Relaxed point defects in NbO2 (I41/a)

Each is one defect in a periodic cell, named by the atoms that it adds and removes. Nearby atoms may have rearranged, and its site needn't be the most stable one. Unless it was free, the lattice is the bulk crystal's, which may come from another functional.

One interstitial O atom (Nb32O65, charge +1, atomic moments summing to 0.9 μB), loosely relaxed in r2SCAN:
97
Lattice="-6.864 -6.864 -2.9951 -6.864 6.864 -2.9951 0 0 -11.9804" pbc="T T T"
O -12.061 0.419 -16.538
O -10.109 1.692 -14.959
O -10.666 -1.525 -14.945
O -6.958 1.727 -14.918
O -6.653 5.187 -14.881
O -7.282 -5.22 -14.789
Nb -8.702 -1.635 -14.848
Nb -5.111 -1.732 -13.658
Nb -8.533 1.854 -13.671
Nb -5.116 4.998 -13.58
O -8.673 -3.239 -13.516
O -5.044 0.239 -13.483
O -5.056 3.104 -13.468
O -12.007 0.378 -13.408
O -8.516 3.793 -13.431
O -5.17 -3.791 -13.315
Nb -12.034 -1.657 -13.277
O -8.556 -0.156 -13.347
O -2.986 1.74 -12.2
Nb -8.431 -1.743 -12.136
Nb -1.826 -1.704 -12.124
O -7.064 1.723 -12.094
Nb -5.369 -5.323 -11.988
O -7.307 -5.147 -11.999
O -6.494 -1.817 -12.03
O -3.758 -1.814 -11.994
O -6.481 5.299 -12.01
O -10.493 -1.67 -11.925
O -9.867 1.766 -11.924
Nb -11.82 1.749 -11.763
Nb -4.99 1.655 -11.821
Nb -8.434 5.151 -11.812
O -5.175 0.059 -10.554
Nb -8.257 1.552 -10.567
O -5.153 3.294 -10.585
O -5.13 -3.871 -10.526
O -8.619 -3.068 -10.518
O -8.463 -0.377 -10.49
O -1.823 -0.328 -10.467
O -8.503 3.611 -10.454
O -11.928 0.232 -10.42
Nb -2.088 1.584 -10.449
Nb -5.14 -1.902 -10.33
Nb -8.599 -4.997 -10.248
O -9.827 1.551 -9.181
Nb -5.124 1.686 -9.2
Nb -11.954 1.733 -9.051
O -7.015 -5.108 -8.96
O -6.683 -1.839 -9.022
O -3.594 -1.777 -9.033
O -10.645 -1.719 -8.978
O -7.226 1.729 -8.936
O -6.674 5.298 -8.872
Nb -8.702 -1.713 -8.815
O -3.168 1.749 -8.79
Nb -5.137 -1.59 -7.658
O -1.722 -0.145 -7.559
Nb -5.145 4.967 -7.59
O -8.603 -0.131 -7.511
O -5.194 0.329 -7.51
Nb -8.934 1.963 -7.453
O -5.223 3.054 -7.488
O -8.423 3.815 -7.519
O -8.585 -3.239 -7.4
O -11.992 0.394 -7.4
O -5.145 -3.613 -7.338
Nb -11.995 -1.627 -7.292
O -7.155 -5.391 -6.168
Nb -1.828 -1.671 -6.157
Nb -8.434 -1.647 -6.159
O -7.303 1.72 -6.068
O -6.496 -1.691 -5.973
O -3.773 -1.71 -5.98
O -3.32 1.723 -6.02
O -6.467 5.216 -5.961
O -10.469 -1.608 -5.906
O -9.983 1.624 -5.803
Nb -5.352 1.641 -5.804
Nb -8.43 5.215 -5.819
Nb -1.745 1.576 -4.658
O -4.022 -3.965 -4.56
Nb -8.185 -4.891 -4.541
O -6.255 -3.926 -4.545
O -8.695 -3.009 -4.467
O -8.509 -0.323 -4.517
O -1.804 -0.35 -4.471
O -5.137 0.071 -4.451
O -5.137 3.227 -4.502
O -8.505 3.637 -4.548
Nb -5.134 -2.07 -4.387
Nb -8.547 1.611 -4.285
Nb -4.931 1.632 -3.147
Nb -5.175 -4.874 -3.029
O -3.576 -1.758 -3.016
O -6.683 -1.693 -2.954
O -2.971 1.747 -2.913
O -1.641 -0.142 -1.461

One interstitial O atom (Nb32O65, charge -3, atomic moments summing to 0.9 μB), loosely relaxed in r2SCAN:
97
Lattice="-6.864 -6.864 -2.9951 -6.864 6.864 -2.9951 0 0 -11.9804" pbc="T T T"
O -12.038 0.151 -16.467
O -7.037 -5.14 -15.008
O -10.74 -1.747 -14.977
O -6.968 1.821 -14.95
Nb -8.782 -1.701 -14.795
O -10.048 1.775 -14.847
Nb -5.189 -1.562 -13.698
O -4.726 3.014 -13.571
O -9.076 3.858 -13.601
O -5.183 -3.608 -13.458
O -8.64 -0.138 -13.485
O -5.229 0.389 -13.535
Nb -8.426 1.975 -13.525
O -8.563 -3.262 -13.448
O -11.818 0.434 -13.426
Nb -5.463 4.861 -13.39
Nb -11.984 -1.482 -13.26
O -6.918 3.51 -12.747
Nb -1.867 -1.714 -12.179
Nb -5.214 -5.156 -12.132
Nb -8.448 -1.707 -12.136
O -3.792 -1.601 -12.113
O -7.164 -5.155 -11.979
O -6.517 -1.691 -11.976
O -10.48 -1.772 -11.887
O -3.284 1.619 -11.941
O -9.874 1.79 -11.929
Nb -5.394 1.845 -11.938
Nb -8.387 4.977 -11.931
O -7.284 1.305 -11.842
Nb -11.814 1.777 -11.787
O -6.471 5.616 -11.801
O -5.17 0.231 -10.618
Nb -1.709 1.551 -10.647
O -5.123 -3.724 -10.498
O -8.562 -3.127 -10.501
O -1.608 -0.418 -10.531
O -11.974 0.185 -10.468
O -5.23 3.327 -10.539
Nb -8.538 -5.076 -10.358
O -8.696 -0.42 -10.399
O -8.518 3.571 -10.441
Nb -5.126 -1.79 -10.33
Nb -8.603 1.495 -10.253
Nb -5.018 1.732 -9.244
O -6.958 -5.174 -9.092
O -10.692 -1.753 -9.111
O -6.703 -1.711 -9.013
O -3.6 -1.65 -8.959
O -3.094 1.732 -9.002
O -6.718 5.222 -8.99
O -10.121 1.727 -8.85
O -7.029 1.727 -8.93
Nb -8.735 -1.791 -8.75
Nb -5.19 -1.549 -7.658
O -1.713 -0.235 -7.673
Nb -5.206 4.994 -7.656
Nb -8.553 1.849 -7.567
O -8.563 3.825 -7.564
O -8.579 -0.153 -7.495
O -11.986 0.31 -7.469
O -5.141 0.385 -7.521
O -5.158 3.059 -7.511
O -5.149 -3.567 -7.394
O -8.586 -3.355 -7.372
Nb -11.701 -1.596 -7.398
Nb -1.907 -1.679 -6.221
Nb -5.272 -5.152 -6.143
Nb -8.657 -1.724 -6.141
O -7.2 -5.194 -5.951
O -6.62 -1.706 -6.019
O -3.815 -1.691 -5.979
O -7.205 1.719 -5.953
O -3.222 1.681 -6.035
O -9.916 1.74 -5.947
Nb -5.261 1.718 -5.875
Nb -8.418 5.139 -5.893
O -6.465 5.163 -5.941
Nb -11.859 1.685 -5.804
O -10.687 -1.714 -5.698
Nb -1.635 1.565 -4.696
O -5.186 0.17 -4.575
O -8.513 3.612 -4.567
O -5.154 -3.805 -4.487
O -8.637 -3.105 -4.496
O -1.691 -0.385 -4.517
O -8.608 -0.317 -4.486
O -5.105 3.254 -4.533
Nb -5.237 -1.869 -4.377
Nb -8.603 -5.025 -4.31
Nb -8.563 1.597 -4.235
Nb -4.913 1.688 -3.204
O -6.773 -1.755 -3.062
O -3.639 -1.723 -3.052
O -6.527 5.094 -3.052
O -3.009 1.566 -3.036
O -1.657 -0.2 -1.579

Nb in place of one O atom (Nb33O63, charge +1), loosely relaxed in r2SCAN:
96
Lattice="-6.864 -6.864 -2.9951 -6.864 6.864 -2.9951 0 0 -11.9804" pbc="T T T"
Nb -11.957 -1.597 -16.58
O -11.945 0.479 -16.487
Nb -8.653 5.06 -15.103
O -7.097 -5.158 -14.977
O -10.627 -1.721 -14.985
O -7.029 1.605 -14.982
O -10.132 1.687 -14.969
Nb -8.66 -1.712 -14.788
Nb -5.118 -1.833 -13.664
Nb -8.576 1.803 -13.662
O -5.14 0.204 -13.548
O -5.227 3.177 -13.483
O -8.514 -3.271 -13.449
O -8.561 -0.169 -13.381
O -11.951 0.21 -13.395
O -8.521 3.751 -13.419
O -5.135 -3.771 -13.197
Nb -5.312 1.661 -12.231
Nb -8.405 -1.734 -12.118
O -7.206 -5.21 -12.036
O -3.733 -1.738 -11.966
O -3.282 1.726 -11.979
O -9.917 1.762 -12.001
O -6.482 5.25 -11.965
O -10.382 -1.735 -11.924
O -6.45 -1.661 -11.949
Nb -11.855 1.733 -11.878
O -7.228 1.703 -11.938
Nb -8.396 5.112 -11.837
Nb -5.31 -5.186 -11.689
O -5.193 3.071 -10.721
Nb -1.767 1.55 -10.646
O -5.158 -3.674 -10.463
O -8.543 -3.115 -10.496
O -1.732 -0.392 -10.493
O -11.97 0.177 -10.526
O -5.124 0.425 -10.488
O -8.584 3.634 -10.452
Nb -5.101 -1.52 -10.366
O -8.582 -0.365 -10.425
Nb -8.613 -5.055 -10.344
Nb -8.595 1.559 -10.34
Nb -5.113 5.011 -10.273
O -7.015 -5.205 -9.116
O -6.652 -1.68 -9.126
O -10.594 -1.779 -8.992
O -3.632 -1.721 -8.985
O -10.117 1.689 -8.966
O -7.055 1.676 -8.975
O -3.149 1.776 -9.022
Nb -5.062 2.082 -8.999
O -6.714 5.146 -8.945
Nb -8.637 -1.786 -8.809
O -1.78 -0.176 -7.65
Nb -5.109 4.991 -7.683
Nb -5.149 -1.505 -7.62
Nb -8.6 1.92 -7.622
O -5.233 -3.603 -7.5
O -5.16 0.417 -7.516
O -11.966 0.459 -7.455
O -8.617 3.81 -7.466
O -8.431 -3.35 -7.445
Nb -11.962 -1.591 -7.375
O -8.763 -0.21 -7.386
O -5.176 3.04 -7.268
Nb -5.285 -5.166 -6.241
Nb -8.305 -1.839 -6.137
Nb -1.828 -1.635 -6.148
O -7.203 -5.247 -5.956
O -10.44 -2.062 -5.984
O -3.774 -1.664 -6.019
Nb -10.429 0.102 -6.001
O -7.23 1.647 -6.039
O -3.275 1.71 -6.009
O -6.463 5.213 -6.034
O -6.43 -1.621 -5.907
Nb -8.382 5.19 -5.815
Nb -5.308 1.668 -5.742
O -5.116 -3.755 -4.734
Nb -1.68 1.547 -4.718
O -8.778 -0.344 -4.608
O -8.612 3.581 -4.646
O -8.488 -3.117 -4.458
O -5.24 3.187 -4.485
Nb -8.612 -5.046 -4.384
O -1.709 -0.363 -4.438
O -5.096 0.212 -4.428
Nb -5.076 -1.824 -4.268
Nb -8.595 1.656 -4.334
O -6.722 -1.64 -3.087
Nb -5.22 -4.627 -2.978
O -3.519 -1.695 -2.99
Nb -4.981 1.731 -3.011
O -3.044 1.7 -3.041
O -6.619 5.119 -2.953
O -1.697 -0.216 -1.414

Nb in place of one O atom (Nb33O63, charge +3), loosely relaxed in r2SCAN:
96
Lattice="-6.864 -6.864 -2.9951 -6.864 6.864 -2.9951 0 0 -11.9804" pbc="T T T"
Nb -11.979 -1.59 -16.588
O -11.907 0.471 -16.503
O -7.08 -5.173 -14.991
O -10.632 -1.746 -15.012
O -10.083 1.683 -14.956
O -7.056 1.654 -14.985
Nb -8.672 -1.731 -14.796
Nb -5.128 -1.828 -13.661
Nb -8.57 1.741 -13.663
O -5.223 0.193 -13.523
O -5.239 3.211 -13.472
O -8.524 -3.298 -13.447
O -8.542 -0.195 -13.361
O -11.872 0.216 -13.423
O -8.545 3.731 -13.449
O -5.113 -3.768 -13.208
Nb -5.239 1.685 -12.201
Nb -8.425 -1.782 -12.112
Nb -1.81 -1.788 -12.108
O -7.188 -5.231 -12.048
O -3.758 -1.696 -11.964
O -7.24 1.725 -11.969
O -3.267 1.712 -11.95
O -9.876 1.77 -11.961
O -6.495 5.238 -11.957
O -10.377 -1.73 -11.879
O -6.459 -1.702 -11.945
Nb -11.874 1.724 -11.883
Nb -8.415 5.043 -11.893
Nb -5.293 -5.18 -11.705
O -5.267 3.071 -10.675
Nb -1.744 1.542 -10.646
O -5.108 -3.688 -10.462
O -8.542 -3.17 -10.481
O -1.757 -0.402 -10.472
O -11.918 0.186 -10.499
Nb -5.111 -1.519 -10.38
O -8.549 -0.337 -10.411
O -5.182 0.429 -10.447
Nb -8.529 1.559 -10.433
O -8.581 3.738 -10.41
Nb -8.593 -5.131 -10.347
Nb -5.086 5.018 -10.283
O -6.649 -1.715 -9.165
O -6.972 -5.231 -9.125
O -10.616 -1.798 -8.98
O -3.676 -1.713 -8.963
O -9.951 1.736 -9.047
O -7.225 1.771 -8.956
O -3.178 1.796 -9.026
Nb -5.075 2.03 -8.978
O -6.694 5.217 -9.013
Nb -8.633 -1.796 -8.83
O -1.777 -0.253 -7.732
Nb -5.119 4.998 -7.68
Nb -5.209 -1.514 -7.603
O -5.2 -3.605 -7.498
O -8.426 -3.361 -7.491
O -11.923 0.435 -7.479
O -5.247 0.431 -7.53
O -8.664 3.849 -7.515
Nb -11.993 -1.622 -7.387
O -8.783 -0.203 -7.436
Nb -8.658 1.946 -7.384
O -5.233 3.043 -7.273
Nb -5.236 -5.156 -6.218
Nb -8.308 -1.846 -6.176
O -3.787 -1.569 -6.054
Nb -1.839 -1.504 -6.053
O -7.146 -5.213 -5.973
O -10.45 -2.033 -6.007
Nb -10.383 0.124 -6.024
O -7.21 1.672 -6.045
O -3.287 1.688 -6.033
O -6.472 5.173 -6.031
O -6.426 -1.656 -5.882
Nb -8.393 5.176 -5.773
Nb -5.229 1.668 -5.74
O -5.001 -3.742 -4.724
Nb -1.657 1.541 -4.737
O -8.781 -0.364 -4.626
O -8.681 3.565 -4.614
O -8.51 -3.13 -4.477
O -5.254 3.16 -4.463
Nb -8.61 -5.048 -4.413
O -1.675 -0.378 -4.359
O -5.164 0.237 -4.408
Nb -8.593 1.632 -4.395
Nb -5.079 -1.806 -4.254
O -6.739 -1.675 -3.088
O -3.043 1.69 -3.087
Nb -5.211 -4.631 -2.982
O -3.528 -1.662 -2.982
Nb -4.968 1.725 -2.912
O -6.644 5.139 -2.943
O -1.685 -0.201 -1.428

Nb in place of one O atom (Nb33O63, charge +5), loosely relaxed in r2SCAN:
96
Lattice="-6.864 -6.864 -2.9951 -6.864 6.864 -2.9951 0 0 -11.9804" pbc="T T T"
Nb -12.032 -1.636 -16.59
O -12.026 0.489 -16.562
O -7.292 -5.109 -14.98
O -10.704 -1.639 -15.01
O -10.152 1.707 -15.005
Nb -8.728 -1.701 -14.86
Nb -8.584 1.815 -13.747
Nb -5.23 -1.736 -13.649
O -8.666 -3.273 -13.534
O -8.633 -0.155 -13.452
O -5.154 3.128 -13.483
O -11.962 0.333 -13.432
O -5.18 0.309 -13.447
O -8.519 3.755 -13.383
Nb -12.035 -1.673 -13.301
O -5.234 -3.7 -13.223
Nb -8.462 -1.72 -12.202
O -3.082 1.698 -12.219
O -7.293 -5.193 -12.072
O -7.127 1.688 -12.117
O -3.791 -1.782 -12.028
Nb -1.876 -1.835 -12.006
O -9.83 1.72 -11.967
O -6.514 5.285 -11.993
Nb -5.37 -5.241 -11.878
O -10.481 -1.723 -11.918
O -6.545 -1.744 -11.938
Nb -11.791 1.701 -11.766
Nb -5.039 1.694 -11.791
Nb -8.454 5.134 -11.789
O -8.547 -3.068 -10.573
Nb -8.282 1.555 -10.578
O -5.122 -3.837 -10.498
O -1.776 -0.351 -10.536
O -5.171 0.092 -10.549
Nb -2.078 1.575 -10.49
O -5.192 3.271 -10.51
O -8.532 -0.39 -10.409
O -11.882 0.167 -10.381
O -8.454 3.579 -10.415
Nb -8.505 -5.031 -10.273
Nb -5.185 -1.839 -10.318
Nb -5.055 1.672 -9.182
O -3.583 -1.747 -9.117
Nb -11.772 1.721 -9.102
O -9.811 1.719 -9.101
O -6.918 -5.15 -9.013
O -10.617 -1.857 -8.894
Nb -8.674 -1.842 -8.95
O -7.153 1.596 -8.929
O -6.673 5.18 -8.864
O -6.642 -1.751 -8.829
O -3.095 1.726 -8.794
Nb -8.484 -5.23 -7.652
Nb -5.008 -1.593 -7.614
Nb -5.135 5.025 -7.611
O -1.675 -0.161 -7.518
O -5.068 0.358 -7.469
O -5.177 3.039 -7.477
O -5.01 -3.616 -7.412
Nb -12.031 -1.627 -7.356
O -8.824 -0.271 -7.399
O -12.045 0.413 -7.443
Nb -8.603 1.885 -7.42
O -8.672 3.794 -7.427
O -8.473 -3.279 -7.329
Nb -1.838 -1.694 -6.157
Nb -8.312 -1.808 -6.062
O -7.18 1.651 -6.06
O -7.021 -5.211 -6.028
O -10.49 -2.014 -5.994
O -6.436 -1.568 -6.012
Nb -10.458 0.134 -6.027
O -3.19 1.758 -6.006
O -6.51 5.135 -5.991
O -3.752 -1.644 -5.888
Nb -5.185 1.738 -5.915
Nb -8.454 -5.119 -4.706
O -5.219 -3.662 -4.68
O -8.659 3.699 -4.722
O -8.842 -0.298 -4.635
O -8.519 -3.143 -4.481
O -1.695 -0.329 -4.491
O -5.095 0.393 -4.483
O -5.181 3.04 -4.461
Nb -8.648 1.767 -4.445
Nb -5.135 -1.693 -4.266
O -6.797 -1.515 -3.154
O -7.066 1.646 -3.105
Nb -5.404 -4.605 -2.974
O -3.09 1.673 -3.039
O -6.66 4.987 -3.008
O -3.6 -1.59 -2.927
Nb -1.596 -1.571 -2.905
Nb -5.083 1.724 -2.811
O -1.641 -0.255 -1.354

Nb in place of one O atom (Nb33O63, charge +7), loosely relaxed in r2SCAN:
96
Lattice="-6.864 -6.864 -2.9951 -6.864 6.864 -2.9951 0 0 -11.9804" pbc="T T T"
O -11.809 0.149 -16.532
Nb -8.529 5.187 -15.154
O -9.957 1.692 -15.101
O -10.444 -1.789 -14.939
Nb -8.343 -1.692 -14.838
O -6.486 5.08 -14.792
O -7.274 1.699 -14.635
O -8.299 -3.263 -13.577
O -11.962 0.327 -13.601
O -4.953 -3.586 -13.495
O -8.568 -0.202 -13.478
Nb -8.93 1.875 -13.482
O -8.622 3.777 -13.491
Nb -11.916 -1.63 -13.368
Nb -4.725 -1.594 -13.448
O -4.794 0.443 -13.434
O -4.876 3.017 -13.436
Nb -5.042 5.04 -13.269
Nb -5.278 -5.158 -12.201
Nb -8.338 -1.722 -12.164
O -10.376 -1.833 -11.989
O -6.338 -1.676 -12.009
O -7.401 1.679 -11.975
O -6.541 5.149 -12.017
O -7.222 -5.178 -11.907
O -10.077 1.646 -11.934
O -3.704 -1.675 -11.781
Nb -5.529 1.673 -11.788
Nb -8.56 5.14 -11.838
O -3.399 1.695 -11.438
O -5.096 -3.805 -10.576
Nb -1.617 1.551 -10.556
O -5.307 3.262 -10.597
O -8.647 3.579 -10.603
O -8.465 -3.06 -10.45
O -8.574 -0.361 -10.54
O -1.59 -0.351 -10.495
O -11.966 0.186 -10.518
Nb -8.692 -4.977 -10.449
O -5.266 0.186 -10.446
Nb -5.209 -1.849 -10.272
Nb -8.69 1.567 -10.293
Nb -11.946 1.746 -9.277
Nb -5.083 1.752 -9.124
Nb -8.556 5.091 -9.132
O -7.239 -5.179 -8.991
Nb -5.262 -5.194 -8.959
O -3.72 -1.662 -9.01
O -7.051 1.757 -9.045
O -6.63 -1.697 -8.938
O -10.714 -1.601 -8.895
O -3.06 1.84 -8.937
O -6.586 5.103 -8.932
Nb -8.736 -1.666 -8.843
O -10.125 1.669 -8.735
O -5.116 -3.625 -7.666
Nb -5.052 5.005 -7.675
O -8.632 -3.232 -7.601
Nb -8.484 1.907 -7.639
O -1.721 -0.21 -7.476
O -5.077 0.345 -7.548
Nb -5.17 -1.578 -7.362
O -8.576 -0.207 -7.41
O -5.104 3.079 -7.408
O -8.495 3.807 -7.382
O -12.418 0.472 -7.336
O -7.073 -5.175 -6.208
O -7.129 1.597 -6.158
Nb -8.731 -1.739 -6.144
O -6.505 5.265 -6.132
O -6.693 -1.875 -5.98
O -10.703 -1.736 -6.015
O -3.097 1.71 -5.992
O -3.681 -1.924 -5.924
O -9.714 1.722 -5.928
Nb -11.588 1.711 -5.808
Nb -5.223 1.697 -5.809
Nb -5.187 -1.819 -4.636
O -1.764 -0.331 -4.583
O -8.487 -0.359 -4.532
O -5.305 3.309 -4.506
O -8.408 3.599 -4.518
Nb -5.44 5.273 -4.496
O -5.446 -3.84 -4.389
O -8.562 -3.286 -4.417
O -5.186 0.124 -4.439
Nb -8.219 1.594 -4.443
Nb -1.738 1.573 -4.385
Nb -7.293 -4.981 -4.163
O -3.311 1.742 -3.293
Nb -5.394 1.723 -3.205
O -3.703 -1.758 -3.138
O -6.374 -1.613 -2.868
Nb -1.678 -1.635 -2.795
O -1.689 0.134 -1.412
Nb -2.928 1.864 -1.317

Nb in place of one O atom (Nb33O63, charge +2, atomic moments summing to 0.9 μB), loosely relaxed in r2SCAN:
96
Lattice="-6.864 -6.864 -2.9951 -6.864 6.864 -2.9951 0 0 -11.9804" pbc="T T T"
Nb -11.969 -1.585 -16.585
O -11.925 0.482 -16.51
O -7.101 -5.181 -15.007
O -10.629 -1.701 -14.997
O -7.019 1.617 -15.032
O -10.109 1.691 -14.968
Nb -8.669 -1.695 -14.794
Nb -5.121 -1.836 -13.661
Nb -8.554 1.728 -13.673
O -8.518 -3.279 -13.477
O -5.163 0.176 -13.517
O -5.235 3.224 -13.467
O -11.887 0.218 -13.423
O -8.52 3.721 -13.439
O -8.535 -0.189 -13.316
O -5.125 -3.774 -13.216
Nb -5.241 1.686 -12.205
O -7.201 -5.221 -12.059
Nb -8.419 -1.786 -12.1
Nb -1.805 -1.805 -12.092
O -3.755 -1.739 -11.953
O -7.222 1.734 -11.953
O -9.893 1.783 -11.994
O -10.377 -1.74 -11.883
O -6.459 -1.701 -11.942
Nb -11.874 1.73 -11.884
O -3.261 1.721 -11.94
Nb -8.415 5.029 -11.884
O -6.501 5.236 -11.941
Nb -5.294 -5.178 -11.706
Nb -1.749 1.538 -10.657
O -5.213 3.079 -10.68
O -5.131 -3.684 -10.466
O -8.54 -3.168 -10.476
O -1.747 -0.409 -10.469
O -11.942 0.183 -10.516
Nb -5.105 -1.512 -10.374
O -8.572 -0.323 -10.396
O -5.15 0.422 -10.45
Nb -8.563 1.576 -10.436
O -8.592 3.727 -10.382
Nb -5.091 5.023 -10.275
O -6.653 -1.691 -9.16
O -6.979 -5.23 -9.141
O -10.611 -1.789 -8.996
O -3.669 -1.726 -8.957
O -10.026 1.725 -9.012
O -7.139 1.739 -8.983
O -3.156 1.79 -9.038
Nb -5.066 2.05 -8.981
O -6.707 5.218 -9.016
Nb -8.633 -1.794 -8.831
O -1.78 -0.258 -7.732
Nb -5.123 5 -7.678
Nb -5.208 -1.507 -7.602
O -5.217 -3.598 -7.507
O -8.429 -3.363 -7.513
O -5.223 0.431 -7.524
O -11.944 0.453 -7.479
Nb -8.605 1.943 -7.515
O -8.616 3.844 -7.49
Nb -11.971 -1.608 -7.383
O -8.757 -0.214 -7.408
Nb -1.738 1.724 -7.363
O -5.22 3.043 -7.267
Nb -5.241 -5.153 -6.233
Nb -8.324 -1.864 -6.171
O -3.787 -1.594 -6.05
O -7.173 -5.219 -5.981
O -10.441 -2.058 -5.982
Nb -1.84 -1.497 -6.045
Nb -10.41 0.1 -6.032
O -7.227 1.672 -6.036
O -3.295 1.694 -6.039
O -6.477 5.197 -6.03
O -6.44 -1.66 -5.883
Nb -8.39 5.182 -5.755
Nb -5.263 1.674 -5.73
Nb -1.668 1.533 -4.757
O -5.064 -3.737 -4.733
O -8.776 -0.364 -4.635
O -8.641 3.565 -4.594
Nb -8.625 -5.053 -4.472
O -5.238 3.16 -4.466
O -8.525 -3.13 -4.399
O -1.694 -0.378 -4.35
O -5.12 0.236 -4.42
Nb -8.592 1.623 -4.354
Nb -5.082 -1.805 -4.253
O -6.733 -1.624 -3.08
O -3.043 1.706 -3.127
Nb -5.232 -4.636 -2.992
O -3.518 -1.704 -2.99
O -6.631 5.146 -2.955
Nb -4.98 1.725 -2.886
O -1.739 -0.206 -1.356

O in place of one Nb atom (Nb31O65, charge +1), loosely relaxed in r2SCAN:
96
Lattice="-6.864 -6.864 -2.9951 -6.864 6.864 -2.9951 0 0 -11.9804" pbc="T T T"
O -12.643 0.349 -16.827
O -11.244 0.164 -16.42
O -10.074 1.82 -14.957
O -7.39 -5.024 -14.932
O -10.636 -1.8 -14.918
O -7.021 1.693 -14.941
O -6.709 4.942 -14.886
Nb -8.709 -1.656 -14.782
Nb -5.143 -1.64 -13.624
Nb -8.554 1.893 -13.625
Nb -5.151 5.023 -13.595
O -8.604 -3.205 -13.471
O -5.09 0.309 -13.461
O -11.993 0.455 -13.526
O -5.096 3.077 -13.498
O -5.163 -3.669 -13.433
O -8.626 -0.115 -13.383
O -8.545 3.79 -13.394
Nb -12.006 -1.513 -13.312
Nb -5.211 -5.176 -12.371
Nb -1.837 -1.746 -12.153
Nb -8.439 -1.688 -12.127
O -7.224 -5.121 -11.978
O -6.514 -1.681 -11.956
O -7.094 1.696 -11.998
O -3.093 1.74 -11.963
O -6.466 5.257 -12.008
O -3.77 -1.78 -11.95
O -10.49 -1.594 -11.915
O -9.97 1.799 -11.923
Nb -5.029 1.735 -11.831
Nb -8.449 5.173 -11.807
O -5.207 -3.852 -10.749
O -8.643 -3.056 -10.556
O -1.682 -0.327 -10.566
Nb -8.464 1.594 -10.626
O -5.177 0.188 -10.475
O -11.983 0.416 -10.516
O -5.229 3.292 -10.497
O -8.591 -0.316 -10.395
Nb -1.742 1.583 -10.369
O -8.543 3.641 -10.411
Nb -8.598 -4.979 -10.306
Nb -5.141 -1.867 -10.31
O -3.531 -1.685 -9.092
Nb -5.219 1.721 -9.12
O -7.047 -5.063 -8.96
Nb -5.075 -4.827 -9.038
O -6.738 -1.826 -9.014
O -10.679 -1.734 -8.984
O -9.918 1.697 -8.999
O -7.213 1.725 -9.046
O -3.167 1.753 -9.009
Nb -11.913 1.572 -8.898
O -6.682 5.312 -8.917
Nb -8.72 -1.754 -8.823
Nb -5.114 -1.76 -7.697
O -1.712 -0.104 -7.569
O -12.101 0.246 -7.567
O -5.151 0.282 -7.559
O -8.546 3.818 -7.553
Nb -5.157 5.088 -7.619
O -8.602 -0.197 -7.521
O -5.201 3.127 -7.518
Nb -8.728 1.889 -7.372
O -5.132 -3.776 -7.315
O -8.602 -3.246 -7.334
O -10.524 -1.789 -6.055
Nb -8.444 -1.678 -6.093
Nb -1.851 -1.637 -6.146
O -6.534 5.221 -6.063
O -7.168 -5.16 -6.016
O -6.521 -1.718 -6.046
O -3.781 -1.691 -5.975
O -7.238 1.667 -6.039
O -3.285 1.748 -6.041
O -9.879 1.811 -5.977
Nb -5.262 1.637 -5.891
Nb -8.472 5.189 -5.842
Nb -1.744 1.638 -4.668
O -5.191 -3.804 -4.626
O -5.201 0.137 -4.551
O -5.24 3.194 -4.595
O -8.512 3.607 -4.606
Nb -8.377 -4.974 -4.52
O -8.634 -3.036 -4.481
O -8.61 -0.32 -4.512
Nb -5.162 -1.928 -4.36
O -1.774 -0.284 -4.444
Nb -8.566 1.63 -4.3
Nb -5.224 5.192 -4.319
Nb -5.001 1.679 -3.187
O -3.626 -1.761 -3.079
O -6.69 -1.711 -3.048
O -3.078 1.714 -2.94
O -1.739 -0.164 -1.472
